Relaxed surfaces of AlF3 (Pmmn)

Miller indices refer to the conventional cell with roughly a = 17.5 Å, b = 7.1 Å, c = 6.9 Å. A slab's termination, or an adsorbate's site, needn't be the most stable one. Unless it was free, the lattice is the bulk crystal's, which may come from another functional.

A (101) slab (32 Al and 96 F atoms), relaxed in r2SCAN with the first 32 atoms held:
128
Lattice="7.1005 0 0 0 18.8079 0 0 0 26.8029" pbc="T T F"
F 0.185 13.689 11.234
F 3.365 13.689 11.234
F 0.2 4.275 11.258
F 3.351 4.275 11.258
F 0.216 9.182 11.956
F 3.334 9.182 11.956
F 3.767 18.586 11.956
F 6.884 18.586 11.956
F 0.223 16.097 12.329
F 3.327 16.097 12.329
F 0.211 6.667 12.366
F 3.34 6.667 12.366
F 5.325 8.083 13.094
Al 0 8.128 13.401
Al 3.55 8.128 13.401
F 5.325 17.224 13.441
Al 0 17.532 13.401
Al 3.55 17.532 13.401
F 1.775 17.839 13.362
F 1.775 8.172 13.709
F 3.761 9.588 14.437
F 6.89 9.588 14.437
F 3.773 0.158 14.474
F 6.878 0.158 14.474
F 3.767 7.074 14.847
F 6.884 7.074 14.847
F 0.216 16.477 14.847
F 3.334 16.477 14.847
F 3.75 11.98 15.545
F 6.901 11.98 15.545
F 3.736 2.567 15.569
F 6.915 2.567 15.569
F 5.325 1.149 6.128
F 1.775 10.528 6.068
Al 5.325 1.364 7.744
Al 1.775 10.794 7.675
F 0.454 12.054 8.002
F 3.096 12.054 8.002
F 4.079 2.658 8.117
F 6.572 2.658 8.117
F 3.996 0.263 8.398
F 6.654 0.263 8.398
F 0.47 9.699 8.396
F 3.08 9.699 8.396
F 3.76 5.104 9.131
F 6.891 5.104 9.131
F 3.718 14.52 9.086
F 6.933 14.52 9.086
F 1.775 3.458 9.266
F 5.325 12.595 9.527
Al 0.025 12.796 9.616
Al 3.525 12.796 9.616
Al 3.558 3.386 9.679
Al 7.092 3.386 9.679
F 1.775 12.948 9.703
F 3.779 7.616 9.941
F 6.871 7.616 9.941
F 3.795 17.045 9.947
F 6.856 17.045 9.947
F 5.325 3.24 10.14
F 5.325 9.569 10.057
F 1.775 18.576 10.052
Al 3.584 0.013 10.163
Al 7.067 0.013 10.163
Al 0.033 9.382 10.151
Al 3.517 9.382 10.151
F 5.325 0.412 10.325
F 1.775 9.099 10.252
F 0.306 1.767 10.392
F 3.244 1.767 10.392
F 1.775 6.149 10.434
F 0.129 11.175 10.406
F 3.421 11.175 10.406
F 1.775 15.592 10.408
Al 3.552 5.999 10.709
Al 7.099 5.999 10.709
Al 0.005 15.411 10.682
Al 3.546 15.411 10.682
F 5.325 5.93 11.009
F 5.325 15.318 10.957
F 1.775 0.938 15.846
F 1.775 10.326 15.794
Al 3.555 0.844 16.121
Al 7.096 0.844 16.121
Al 0.002 10.256 16.094
Al 3.548 10.256 16.094
F 5.325 0.663 16.395
F 3.679 5.08 16.397
F 6.972 5.08 16.397
F 5.325 10.107 16.369
F 3.857 14.488 16.411
F 6.794 14.488 16.411
F 1.775 15.843 16.478
F 5.325 7.157 16.551
Al 0.033 16.243 16.64
Al 3.517 16.242 16.64
F 1.775 6.686 16.745
Al 3.583 6.874 16.652
Al 7.067 6.874 16.652
F 1.775 13.015 16.663
F 5.325 16.487 16.751
F 0.229 8.639 16.862
F 3.321 8.639 16.862
F 0.245 18.018 16.856
F 3.305 18.018 16.856
F 5.325 3.307 17.1
Al 0.008 12.869 17.124
Al 3.542 12.869 17.124
Al 3.575 3.46 17.187
Al 7.075 3.46 17.187
F 1.775 3.661 17.275
F 5.325 12.797 17.537
F 0.168 1.735 17.717
F 3.382 1.735 17.717
F 0.21 11.151 17.672
F 3.341 11.151 17.672
F 4.02 6.556 18.407
F 6.63 6.556 18.407
F 0.446 15.992 18.405
F 3.104 15.992 18.405
F 0.528 13.597 18.686
F 3.022 13.597 18.686
F 4.004 4.201 18.801
F 6.646 4.201 18.801
Al 5.325 5.461 19.127
Al 1.775 14.892 19.059
F 5.325 5.727 20.734
F 1.775 15.107 20.675

A (100) slab (16 Al and 48 F atoms), relaxed in r2SCAN:
64
Lattice="6.9288 0 0 0 7.1005 0 0 0 31.4051" pbc="T T F"
F 1.747 3.628 6.815
F 1.755 7.029 6.815
Al 1.719 0 8.446
Al 1.718 3.558 8.446
F 1.463 1.778 8.537
F 1.964 5.328 8.698
F 3.076 0.226 9.581
F 3.076 3.329 9.58
F 0.33 3.709 9.558
F 0.33 6.947 9.558
F 5.191 0.263 10.92
F 5.191 3.292 10.92
F 3.661 5.327 11.082
F 0.287 1.777 11.226
Al 3.468 0.004 11.33
Al 6.915 0.005 11.325
Al 3.467 3.551 11.33
Al 6.915 3.55 11.325
F 6.635 5.328 11.44
F 3.262 1.777 11.601
F 1.726 3.803 11.712
F 1.726 6.852 11.712
F 6.516 0.173 13.077
F 6.516 3.38 13.077
F 3.912 3.757 13.068
F 3.912 6.897 13.068
F 4.936 1.776 14.234
Al 5.207 0 14.297
Al 5.207 3.552 14.297
F 5.478 5.326 14.28
F 6.353 0.187 15.703
F 6.353 3.364 15.702
F 4.056 3.709 15.703
F 4.056 6.942 15.702
Al 5.207 3.55 17.108
F 5.478 5.324 17.125
Al 5.207 7.099 17.108
F 4.936 1.774 17.171
F 6.516 0.17 18.329
F 6.516 3.377 18.328
F 3.912 3.754 18.337
F 3.912 6.894 18.337
F 1.726 3.798 19.693
F 1.726 6.848 19.693
F 3.262 1.773 19.804
F 6.635 5.323 19.965
Al 3.467 -0.001 20.075
Al 6.915 0 20.08
Al 3.468 3.547 20.075
Al 6.915 3.545 20.08
F 0.287 1.773 20.179
F 3.661 5.323 20.323
F 5.191 0.258 20.485
F 5.191 3.288 20.485
F 3.076 0.221 21.825
F 3.076 3.324 21.824
F 0.33 3.704 21.847
F 0.33 6.942 21.847
F 1.964 5.323 22.707
F 1.463 1.772 22.868
Al 1.719 3.55 22.959
Al 1.718 7.093 22.959
F 1.755 3.621 24.59
F 1.747 7.023 24.59

A (001) slab (32 Al and 96 F atoms), relaxed in r2SCAN with the first 44 atoms held:
128
Lattice="7.1005 0 0 0 17.4851 0 0 0 27.7776" pbc="T T F"
F 1.775 11.686 11.838
F 1.775 14.542 11.838
Al 0 11.709 12.141
Al 3.55 11.709 12.141
Al 0 14.518 12.141
Al 3.55 14.518 12.141
F 3.767 0.448 12.156
F 6.884 0.448 12.156
F 3.767 8.295 12.156
F 6.884 8.295 12.156
F 5.325 11.663 12.447
F 5.325 14.565 12.447
F 0.185 13.114 13.29
F 3.365 13.114 13.29
F 0.223 10.471 13.42
F 3.327 10.471 13.42
F 0.223 15.757 13.42
F 3.327 15.757 13.42
F 1.775 0.272 13.739
F 1.775 8.471 13.739
Al 0 0 13.889
Al 3.55 0 13.889
Al 0 8.743 13.889
Al 3.55 8.743 13.889
F 5.325 9.014 14.039
F 5.325 17.213 14.039
F 3.773 1.728 14.357
F 6.878 1.728 14.357
F 3.773 7.014 14.357
F 6.878 7.014 14.357
F 3.736 4.371 14.488
F 6.915 4.371 14.488
F 1.775 2.92 15.331
F 1.775 5.823 15.331
Al 0 2.967 15.636
Al 3.551 2.967 15.636
Al 0 5.776 15.636
Al 3.551 5.776 15.636
F 0.216 9.19 15.621
F 3.334 9.19 15.621
F 0.216 17.038 15.621
F 3.334 17.038 15.621
F 5.325 2.943 15.939
F 5.325 5.799 15.939
F 5.325 9.177 6.232
F 5.325 17.05 6.232
F 4.087 1.714 7.517
F 6.564 1.714 7.517
F 4.087 7.029 7.517
F 6.563 7.029 7.517
F 3.787 4.371 7.553
F 6.864 4.371 7.553
Al 5.325 0.368 7.65
Al 5.325 8.374 7.65
F 1.775 2.841 8.228
F 1.775 5.901 8.228
Al 0.002 2.968 8.686
Al 3.549 2.968 8.686
Al 0.002 5.775 8.686
Al 3.549 5.775 8.686
F 3.997 9.15 8.668
F 6.654 9.15 8.668
F 3.997 17.078 8.668
F 6.654 17.078 8.668
F 5.325 3.027 9.195
F 5.325 5.715 9.195
F 0.341 4.371 9.797
F 3.209 4.371 9.797
F 0.305 1.731 9.957
F 3.246 1.731 9.957
F 0.304 7.012 9.957
F 3.246 7.012 9.957
Al 3.583 0.016 10.4
Al 7.068 0.016 10.4
F 5.325 0.442 10.407
F 5.325 8.301 10.407
Al 3.583 8.727 10.4
Al 7.068 8.727 10.4
F 1.775 8.99 10.388
F 1.775 17.237 10.388
F 3.78 10.46 10.854
F 6.871 10.46 10.854
F 3.78 15.768 10.854
F 6.871 15.768 10.854
F 3.748 13.114 10.998
F 6.903 13.114 10.998
F 0.197 4.371 16.78
F 3.353 4.371 16.78
F 0.23 1.717 16.923
F 3.321 1.717 16.923
F 0.23 7.025 16.923
F 3.321 7.025 16.923
F 5.325 0.248 17.39
F 5.325 8.495 17.39
Al 0.033 8.758 17.378
Al 3.517 8.758 17.378
F 1.775 9.184 17.371
F 1.775 17.043 17.371
Al 0.033 17.469 17.378
Al 3.517 17.469 17.378
F 3.855 10.473 17.82
F 6.796 10.473 17.82
F 3.855 15.754 17.82
F 6.796 15.754 17.82
F 3.892 13.114 17.981
F 6.759 13.114 17.981
F 1.775 11.77 18.583
F 1.775 14.458 18.583
F 0.447 0.407 19.11
F 3.104 0.407 19.11
F 0.447 8.335 19.11
F 3.104 8.336 19.11
Al 3.552 11.71 19.092
Al 7.099 11.71 19.092
Al 3.552 14.517 19.092
Al 7.099 14.517 19.092
F 5.325 11.584 19.55
F 5.325 14.644 19.55
Al 1.775 9.111 20.128
Al 1.775 17.117 20.128
F 0.236 13.114 20.225
F 3.314 13.114 20.225
F 0.537 10.456 20.261
F 3.013 10.456 20.26
F 0.537 15.771 20.26
F 3.013 15.771 20.261
F 1.775 0.435 21.546
F 1.775 8.308 21.546

A (210) slab (32 Al and 96 F atoms), relaxed in r2SCAN:
128
Lattice="6.9288 0 0 0 22.5255 0 0 0 24.7483" pbc="T T F"
F 0.214 0.488 6.268
F 3.664 11.756 6.27
F 3.916 5.052 6.731
F 0.461 16.322 6.738
F 0.113 2.796 7.506
F 3.556 14.061 7.512
F 6.192 9.308 7.814
F 2.725 20.565 7.818
Al 0.085 0.759 7.876
F 1.723 4.692 7.933
Al 3.543 12.025 7.878
F 5.187 15.944 7.92
Al 3.536 4.532 8.239
Al 0.07 15.799 8.242
F 3.907 10.293 8.447
F 0.442 21.552 8.449
Al 0.126 4.192 8.524
Al 3.59 15.459 8.525
F 5.309 4.234 8.623
F 1.844 15.518 8.643
F 5.674 1.017 8.818
F 1.553 1.185 8.823
F 2.206 12.276 8.828
F 5.014 12.455 8.819
F 3.179 3.007 9.048
F 6.649 14.271 9.048
Al 5.215 9.281 9.129
Al 1.748 20.539 9.134
F 0.098 5.798 9.382
F 3.585 17.067 9.382
F 3.453 5.61 9.619
F 4.08 8.009 9.598
F 6.893 16.875 9.622
F 0.613 19.269 9.604
F 0.666 3.317 9.921
F 4.135 14.585 9.921
F 6.528 8.269 10.072
F 3.061 19.53 10.079
Al 2.053 2.187 10.21
Al 5.52 13.452 10.208
F 1.88 7.245 10.644
F 5.139 10.236 10.601
F 1.672 21.497 10.604
F 5.345 18.52 10.67
F 3.176 0.954 10.86
Al 0.154 6.81 10.917
Al 3.622 6.883 10.928
F 6.642 12.218 10.855
Al 0.158 18.142 10.934
Al 3.619 18.07 10.922
F 5.345 6.411 11.204
F 1.881 17.656 11.19
F 0.925 1.299 11.343
F 4.391 12.564 11.341
F 2.551 3.393 11.443
F 6.019 14.654 11.445
F 0.726 5.3 11.791
F 4.193 16.56 11.794
Al 2.028 0.045 11.991
Al 5.494 11.311 11.988
F 3.227 5.671 12.182
F 3.69 8.161 12.192
F 6.695 16.93 12.188
F 0.25 19.415 12.202
F 0.25 7.658 12.547
F 6.695 10.144 12.56
F 3.69 18.912 12.556
F 3.227 21.403 12.566
Al 2.028 4.503 12.758
Al 5.494 15.762 12.761
F 4.193 10.513 12.954
F 0.726 21.774 12.957
F 2.551 1.155 13.306
F 6.019 12.419 13.304
F 0.925 3.249 13.405
F 4.391 14.51 13.407
F 5.345 20.663 13.544
F 1.881 9.417 13.558
Al 0.158 8.932 13.814
Al 3.619 9.004 13.826
Al 3.622 20.19 13.82
Al 0.154 20.264 13.832
F 3.176 3.594 13.889
F 6.642 14.855 13.893
F 1.672 5.577 14.145
F 5.345 8.553 14.078
F 5.139 16.837 14.148
F 1.88 19.829 14.105
Al 2.053 2.361 14.539
Al 5.52 13.621 14.541
F 3.061 7.543 14.669
F 6.528 18.805 14.676
F 0.666 1.231 14.827
F 4.135 12.489 14.828
F 0.613 7.805 15.145
F 6.893 10.199 15.127
F 3.453 21.463 15.13
F 4.08 19.064 15.15
F 3.585 10.006 15.366
F 0.098 21.276 15.366
Al 1.748 6.535 15.614
Al 5.215 17.793 15.619
F 3.179 1.541 15.701
F 6.649 12.802 15.7
F 1.553 3.363 15.925
F 5.674 3.531 15.93
F 5.014 14.619 15.929
F 2.206 14.797 15.92
F 5.309 0.314 16.125
F 1.844 11.555 16.106
Al 0.126 0.356 16.224
Al 3.59 11.614 16.223
F 0.442 5.522 16.299
F 3.907 16.781 16.301
Al 3.536 0.016 16.509
Al 0.07 11.275 16.506
F 5.187 11.13 16.828
F 1.723 22.381 16.815
Al 0.085 3.789 16.873
F 2.725 6.509 16.931
Al 3.543 15.048 16.87
F 6.192 17.766 16.935
F 0.113 1.752 17.242
F 3.556 13.012 17.237
F 0.461 10.752 18.01
F 3.916 22.022 18.017
F 0.214 4.06 18.48
F 3.664 15.317 18.478

A (301) slab (48 Al and 144 F atoms), relaxed in r2SCAN with the first 72 atoms held:
192
Lattice="7.1005 0 0 0 27.1625 0 0 0 27.3006" pbc="T T F"
F 5.325 11.037 11.128
F 5.325 24.222 11.309
Al 0 10.93 11.42
Al 3.55 10.93 11.42
Al 0 24.511 11.42
Al 3.55 24.511 11.42
F 1.775 24.801 11.532
F 1.775 10.823 11.712
F 0.185 16.854 12.15
F 3.365 16.854 12.15
F 0.2 3.252 12.166
F 3.351 3.252 12.166
F 3.767 9.317 12.193
F 6.884 9.317 12.193
F 0.216 22.898 12.193
F 3.334 22.898 12.193
F 1.775 5.296 12.344
F 1.775 18.883 12.308
Al 0 5.032 12.505
Al 3.551 5.032 12.505
Al 0 18.636 12.485
Al 3.55 18.636 12.485
F 3.773 6.808 12.629
F 6.878 6.808 12.629
F 3.761 20.415 12.592
F 6.89 20.415 12.592
F 5.325 4.815 12.718
F 5.325 18.433 12.718
F 3.761 11.725 13.025
F 6.89 11.725 13.025
F 3.773 25.265 13.044
F 6.878 25.265 13.044
F 1.775 8.219 13.346
F 5.325 22.166 13.595
Al 0 8.279 13.65
Al 3.55 8.279 13.65
F 1.775 21.554 13.706
Al 0 21.86 13.65
Al 3.55 21.86 13.65
F 5.325 8.339 13.955
F 0.211 4.833 14.276
F 3.34 4.833 14.276
F 0.223 18.455 14.256
F 3.327 18.455 14.256
F 1.775 11.742 14.583
F 1.775 25.287 14.583
F 0.223 9.75 14.671
F 3.327 9.75 14.671
F 0.211 23.305 14.708
F 3.34 23.305 14.708
Al 0 11.526 14.796
Al 3.55 11.526 14.796
Al 0 25.084 14.816
Al 3.551 25.084 14.816
F 5.325 11.262 14.957
F 5.325 24.837 14.992
F 0.216 7.241 15.108
F 3.334 7.241 15.108
F 3.75 13.305 15.134
F 6.901 13.305 15.134
F 3.767 20.823 15.108
F 6.884 20.823 15.108
F 3.736 26.867 15.151
F 6.915 26.867 15.151
F 5.325 5.735 15.588
F 5.325 18.919 15.769
Al 0 5.628 15.88
Al 3.55 5.628 15.88
Al 0 19.209 15.88
Al 3.55 19.209 15.88
F 1.775 19.499 15.992
F 1.775 5.521 16.173
F 1.775 16.582 6.106
F 1.775 2.995 6.153
F 3.615 9.324 6.891
F 7.035 9.325 6.891
F 3.798 22.904 6.911
F 6.852 22.906 6.909
Al 1.775 16.063 7.647
Al 1.775 2.491 7.699
F 0.544 1.143 7.846
F 3.007 1.143 7.846
F 0.512 14.728 7.777
F 3.038 14.728 7.777
F 1.775 24.041 7.915
F 1.775 10.695 7.981
F 3.686 12.225 8.015
F 6.965 12.225 8.015
F 0.067 25.803 8.013
F 3.483 25.803 8.013
Al 3.552 10.443 8.083
Al 7.099 10.444 8.083
Al 3.561 24.019 8.083
Al 7.09 24.02 8.083
F 5.325 10.436 8.406
F 0.448 16.994 8.535
F 3.102 16.994 8.535
F 5.325 24.242 8.452
F 0.447 3.425 8.573
F 3.104 3.425 8.573
F 5.325 0.188 8.83
F 5.325 13.837 9.017
Al 0.022 13.627 9.136
Al 3.529 13.627 9.136
Al 0.007 0.026 9.159
Al 3.543 0.026 9.159
F 1.775 13.349 9.303
F 1.775 26.987 9.55
F 0.23 10.113 9.821
F 3.32 10.113 9.821
F 0.226 23.695 9.816
F 3.324 23.695 9.816
F 5.325 3.253 10.141
F 5.325 16.752 10.121
F 0.059 15.054 10.24
F 3.491 15.054 10.24
F 3.661 1.44 10.267
F 6.99 1.44 10.267
Al 0.015 3.233 10.329
Al 3.535 3.233 10.329
Al 0.019 16.852 10.304
Al 3.531 16.852 10.304
F 1.775 3.021 10.448
F 1.775 16.871 10.445
F 3.568 12.541 10.598
F 7.083 12.541 10.598
F 3.831 26.078 10.563
F 6.82 26.078 10.563
F 3.641 5.011 10.679
F 7.01 5.011 10.679
F 3.713 18.617 10.661
F 6.938 18.617 10.661
F 0.091 11.547 16.622
F 3.46 11.547 16.622
F 0.163 25.103 16.64
F 3.387 25.103 16.64
F 0.017 4.016 16.703
F 3.533 4.016 16.703
F 0.28 17.642 16.737
F 3.27 17.642 16.737
F 5.325 13.536 16.853
F 5.325 26.85 16.855
Al 3.565 13.325 16.971
Al 7.086 13.325 16.971
F 0.11 15.118 17.034
F 3.44 15.118 17.034
Al 3.57 26.868 16.997
Al 7.081 26.868 16.997
F 3.61 1.504 17.061
F 7.041 1.504 17.061
F 1.775 13.305 17.16
F 1.775 26.968 17.18
F 3.781 6.445 17.48
F 6.87 6.445 17.48
F 3.776 20.025 17.485
F 6.874 20.026 17.485
F 5.325 16.733 17.751
F 5.325 3.209 17.998
Al 3.558 16.531 18.142
Al 7.093 16.532 18.142
Al 3.572 2.931 18.165
Al 7.079 2.931 18.165
F 1.775 2.72 18.284
F 1.775 16.369 18.47
F 3.997 13.132 18.728
F 6.654 13.132 18.728
F 1.775 19.478 18.849
F 3.998 26.727 18.765
F 6.653 26.727 18.765
F 1.775 6.121 18.895
Al 0.001 6.114 19.217
Al 3.549 6.114 19.217
Al 0.01 19.701 19.217
Al 3.54 19.701 19.217
F 0.136 4.333 19.286
F 3.415 4.333 19.286
F 5.325 5.863 19.319
F 3.617 17.918 19.288
F 7.034 17.918 19.288
F 5.325 19.679 19.386
F 4.063 1.829 19.523
F 6.588 1.829 19.523
F 4.094 15.415 19.455
F 6.557 15.415 19.455
Al 5.325 14.066 19.601
Al 5.325 0.495 19.654
F 0.065 7.234 20.409
F 3.485 7.233 20.409
F 0.248 20.816 20.389
F 3.302 20.814 20.391
F 5.326 13.562 21.148
F 5.325 27.139 21.195

A (221) slab (64 Al and 192 F atoms), relaxed in r2SCAN with the first 90 atoms held:
256
Lattice="15.5708 0 0 -3.2379 18.5919 0 0 0 25.864" pbc="T T F"
F -0.773 6.759 10.805
F 8.646 14.529 10.824
F 4.829 3.913 10.936
F -1.098 11.676 10.86
Al 6.076 5.204 10.976
Al 13.861 5.204 10.975
F 7.182 6.647 11.115
F 1.288 10.82 11.113
F 0.319 14.414 11.077
F 1.779 0.126 11.214
F 12.807 3.786 11.289
F 2.455 13.078 11.3
F 10.693 2.366 11.417
F 9.271 10.689 11.475
F -0.673 9.276 11.616
F 6.53 18.583 11.587
F 10.432 12.95 11.653
F 3.105 2.235 11.779
F 4.966 6.408 11.776
F 8.646 17.216 11.795
Al 6.076 7.846 11.93
Al 13.861 7.846 11.93
F 7.316 9.142 11.989
F 11.764 10.803 12.021
F 5.597 1.798 12.126
F 12.934 6.287 12.11
F 0.319 17.143 12.064
Al 1.464 1.611 12.189
Al 9.25 1.611 12.189
Al -0.155 10.907 12.189
Al 7.631 10.907 12.189
F 12.902 1.424 12.252
F -0.629 4.671 12.314
F 2.328 15.526 12.268
F 3.498 11.011 12.357
F 7.946 12.672 12.389
Al 1.401 13.968 12.448
Al 9.186 13.968 12.448
F 15.395 0.987 12.599
F 6.615 4.598 12.583
F 10.295 15.406 12.602
F 4.829 8.863 12.725
F 8.731 3.231 12.791
F 0.364 12.537 12.762
F 5.99 11.125 12.903
F 7.807 0.856 12.961
F 12.807 8.736 13.078
F 2.455 18.028 13.089
F 1.149 3.096 13.164
F -0.629 7.4 13.301
F -1.598 10.994 13.265
F 8.079 15.167 13.263
Al 1.401 16.609 13.403
Al 9.186 16.61 13.402
F 10.432 17.9 13.442
F 0.788 10.138 13.518
F 2.14 0.795 13.647
F 6.615 7.284 13.554
F 0.463 15.055 13.573
Al 6.166 1.074 13.675
Al 13.952 1.074 13.675
F 10.193 1.353 13.703
Al 4.547 10.37 13.675
Al 12.333 10.37 13.675
F 8.632 5.685 13.777
F 8.307 10.602 13.831
F 2.479 13.456 13.796
F 14.234 2.839 13.908
Al -0.091 4.13 13.947
Al 7.694 4.13 13.947
F 9.724 13.34 14.049
F 1.015 5.573 14.087
F 10.693 9.746 14.084
F 7.946 17.644 14.186
F 6.64 2.712 14.26
F 11.859 12.004 14.272
F 4.526 1.292 14.389
F 3.105 9.615 14.447
F 8.731 8.203 14.587
F 4.266 11.876 14.624
F 0.364 17.509 14.559
F 14.371 5.334 14.748
F 12.509 1.161 14.751
F 2.479 16.142 14.767
Al -0.091 6.772 14.902
Al 7.694 6.772 14.901
F 1.149 8.068 14.961
F 5.597 9.729 14.992
F 9.724 16.069 15.035
F 6.767 5.213 15.082
F -1.742 18.484 6.03
F 9.265 11.119 6.311
F 1.612 12.314 6.386
F 10.816 2.616 6.494
F 12.965 5.734 6.686
F 2.644 2.134 7.123
F 3.692 4.858 7.251
F 4.552 17.109 7.391
Al 1.769 0.584 7.459
F 13.186 12.32 7.601
F 4.632 7.602 7.719
F 14.256 2.974 7.806
F 6.761 3.521 7.837
F 11.033 9.865 7.76
Al 10.734 3.415 7.898
F 10.915 5.109 7.94
Al 9.178 10.681 7.888
Al 1.234 12.528 7.945
F 5.086 12.638 7.912
F 7.848 14.609 7.93
F -0.795 15.68 7.917
Al 12.273 6.383 8.03
F 13.149 7.949 7.974
F 7.823 1.177 8.218
Al 2.778 3.592 8.181
F 7.533 11.591 8.197
F 1.094 3.656 8.293
F 0.453 1.204 8.371
Al 3.979 6.14 8.537
F 8.575 9.263 8.526
F 5.305 10.139 8.454
F -0.113 11.665 8.53
F 1.051 14.074 8.629
F 9.216 3.276 8.673
Al 4.759 18.098 8.668
F -0.648 18.407 8.731
F 11.063 7.449 8.751
Al 12.047 9.031 8.949
F 2.414 11.865 9.018
Al -0.336 2.721 9.137
Al 7.519 2.733 9.127
F 11.772 2.863 9.15
Al 4.42 8.864 9.092
F 13.353 10.225 9.066
Al 6.068 11.986 9.089
F 6.457 18.196 9.08
F 9.796 11.753 9.209
Al -1.872 12.013 9.156
F 3.554 2.564 9.298
F 5.442 5.733 9.317
F 8.491 16.613 9.347
F 2.891 5.001 9.351
Al -0.308 15.094 9.414
F 12.872 5.646 9.513
F 3.255 7.442 9.473
F -1.425 13.728 9.504
Al 7.589 14.986 9.502
F 5.96 2.02 9.685
F 0.884 16.506 9.665
F 6.554 13.575 9.848
F -0.639 4.312 9.894
F 3.279 9.784 10.014
F 12.122 12.211 9.996
F 11.817 0.523 10.105
F 13.977 1.859 10.064
F 10.959 9.742 10.12
F 3.904 17.874 10.054
F 7.304 4.211 10.197
F 5.544 8.37 10.291
F 4.596 11.912 10.296
F -1.364 16.317 10.325
Al 7.565 17.667 10.435
F 4.223 0.404 10.47
F 12.823 8.256 10.516
F 6.551 16.111 10.472
Al -0.207 17.657 10.457
F 8.335 1.935 10.616
F 0.824 2.389 10.604
F 6.899 11.149 10.551
Al 12.332 2.121 10.736
Al 10.722 11.416 10.711
Al 2.945 11.477 10.709
Al 4.578 2.116 10.764
Al 10.865 0.565 15.148
F 14.996 0.761 15.134
Al 9.247 9.846 15.133
Al 1.426 9.864 15.094
Al 3.048 0.525 15.16
F 6.751 0.405 15.256
F 8.719 3.696 15.369
F 12.911 9.904 15.375
F 1.817 11.576 15.366
Al 2.995 12.93 15.392
Al 10.802 12.896 15.419
F 11.807 14.434 15.375
F 0.471 3.585 15.533
F 6.017 18.504 15.496
F 4.157 14.259 15.554
F -1.341 7.749 15.683
F 9.799 11.43 15.746
F 10.586 2.213 15.789
F -0.185 10.088 15.762
F 2.586 2.225 15.928
F -1.149 12.808 15.862
F -1.63 18.445 15.878
F 6.647 7.643 16.024
F 11.847 16.929 15.95
F 1.897 14.073 16.182
F 8.733 6.349 16.333
F 7.825 9.915 16.252
Al 10.776 15.57 16.34
F 4.205 16.854 16.341
Al 3.076 15.496 16.431
F 10.179 9.033 16.514
F 9.851 13.947 16.484
F 0.536 6.221 16.581
Al 6.218 9.252 16.643
F 3.957 0.324 16.72
F 4.428 8.484 16.721
Al -1.475 9.267 16.697
Al 4.683 18.555 16.712
F 11.485 0.121 16.765
F 2.013 9.521 16.807
F 11.887 12.375 16.803
Al 12.271 18.486 16.787
F 8.191 1.758 16.882
Al 1.336 3.022 16.896
Al 9.51 2.938 16.955
F 10.509 4.513 17.086
F 3.41 12.208 17.137
F 5.592 10.948 17.173
Al -1.994 12.506 17.237
F 1.706 16.527 17.183
F 12.932 2.638 17.327
F 2.439 4.45 17.318
F 13.883 0.279 17.378
F 0.568 1.607 17.389
F 12.616 8.59 17.535
F -1.76 10.819 17.61
Al 3.109 8.641 17.732
F 6.357 0.15 17.757
Al 9.33 5.604 17.812
F -0.379 8.629 17.831
Al 12.314 1.214 17.944
F 8.436 4.062 17.928
F 10.751 6.816 17.891
Al 10.966 8.501 17.948
F 3.546 14.931 17.946
F 10.523 15.928 17.915
Al 1.582 18.048 17.94
F 0.328 4.039 18.009
F 2.547 7.082 18.013
F 5.615 18.166 18.035
Al 1.218 5.591 18.052
F -2.594 17.776 18.117
F 10.509 2.139 18.17
F 6.334 8.89 18.275
Al 4.458 11.551 18.301
F -1.809 13.415 18.574
F 3.605 9.978 18.727
F 8.637 6.372 19.094
F 10.556 9.356 19.259
F 0.916 18.202 19.406
F 12.359 0.764 19.518
F 0.958 6.02 19.603
F 4.885 12.232 19.693
